Relaxed point defects in Hf11N12 (P-1)

Each is one defect in a periodic cell, named by the atoms that it adds and removes. Nearby atoms may have rearranged, and its site needn't be the most stable one. Unless it was free, the lattice is the bulk crystal's, which may come from another functional.

One interstitial Be atom (BeHf44N48), relaxed in r2SCAN with the lattice free:
93
Lattice="1.61 -7.9378 6.7697 -7.9613 -1.5715 6.7637 -0.0236 -3.2117 -13.5503" pbc="T T T"
N -0.019 -3.201 -11.276
N -1.605 -4.796 -9.059
Hf 0.009 -6.363 -8.985
Hf 0.016 -3.232 -8.984
N 0.051 -9.498 -6.752
Hf -1.626 -8.082 -6.78
N -0.083 -6.432 -6.798
Hf -1.499 -4.785 -6.774
N -0.086 -3.149 -6.769
N -3.251 -6.242 -6.744
N -3.257 -3.335 -6.716
Be -4.159 -4.791 -6.318
N -4.745 -4.785 -4.661
Hf -3.175 -9.586 -4.588
Hf -0.041 -9.57 -4.583
Hf -6.383 -6.37 -4.635
Hf 0.042 -6.342 -4.604
Hf 0.03 -3.227 -4.559
N -4.785 -7.966 -4.509
N -1.58 -7.967 -4.498
Hf -3.159 -6.403 -4.502
N -1.576 -4.788 -4.476
Hf -3.157 -3.149 -4.501
N -1.601 -11.147 -4.423
N -6.368 -6.361 -2.386
N 0.003 -6.381 -2.353
N -6.387 -9.551 -2.282
N -3.195 -9.552 -2.283
N 0.002 -9.568 -2.276
N -3.179 -6.369 -2.276
N -6.372 -3.182 -2.292
N -3.189 -3.192 -2.264
N 0.001 -3.188 -2.27
Hf -4.771 -11.158 -2.214
Hf -1.614 -11.169 -2.182
Hf -1.571 -7.959 -2.191
Hf -4.81 -7.925 -2.209
Hf -4.802 -4.8 -2.19
Hf -1.548 -4.809 -2.185
Hf -1.623 -1.556 -2.195
N -4.847 -11.102 -0.013
Hf -3.204 -9.658 -0.005
Hf -6.37 -9.41 -0.016
Hf -0.005 -9.438 -0.001
N -4.706 -7.998 -0.009
N -1.665 -8.013 -0.019
Hf -3.189 -6.362 -0.026
N -4.703 -4.729 -0.004
N -1.671 -4.723 0.006
Hf -6.382 -3.323 -0.028
Hf 0.002 -3.312 -0.004
Hf -3.186 -3.042 -0.011
N -1.513 -1.636 0.002
Hf -4.774 -11.138 2.193
Hf -4.79 -7.923 2.186
Hf -1.566 -7.915 2.153
Hf -4.802 -4.787 2.181
Hf -1.563 -4.794 2.198
Hf -4.758 -1.551 2.158
Hf -1.611 -1.555 2.195
N -6.369 -9.541 2.257
N -3.179 -9.529 2.269
N 0.027 -9.528 2.277
N -6.36 -6.355 2.349
N -3.18 -6.349 2.265
N -6.366 -3.164 2.25
N -3.19 -3.174 2.262
N 0.003 -3.177 2.266
N 0.01 -6.351 2.355
N -1.593 -7.937 4.412
N -4.786 -1.582 4.433
N -4.778 -7.946 4.488
N -4.779 -4.765 4.482
N -1.582 -4.75 4.494
Hf -3.202 -3.144 4.544
Hf -6.397 -9.519 4.57
Hf -3.158 -9.503 4.57
Hf -6.381 -6.383 4.606
Hf -3.157 -6.361 4.588
Hf -0.035 -6.375 4.618
Hf -6.358 -3.159 4.56
N -3.258 -9.577 6.745
N -6.424 -3.181 6.735
N -6.3 -9.586 6.761
Hf -4.768 -7.938 6.765
Hf 1.594 -7.94 6.768
N -6.292 -6.298 6.79
N -3.255 -6.295 6.779
Hf -4.786 -4.639 6.76
Hf -6.401 -9.501 8.949
N -4.772 -7.937 9.041
Hf -6.374 -6.358 8.966
N -6.358 -9.507 11.254
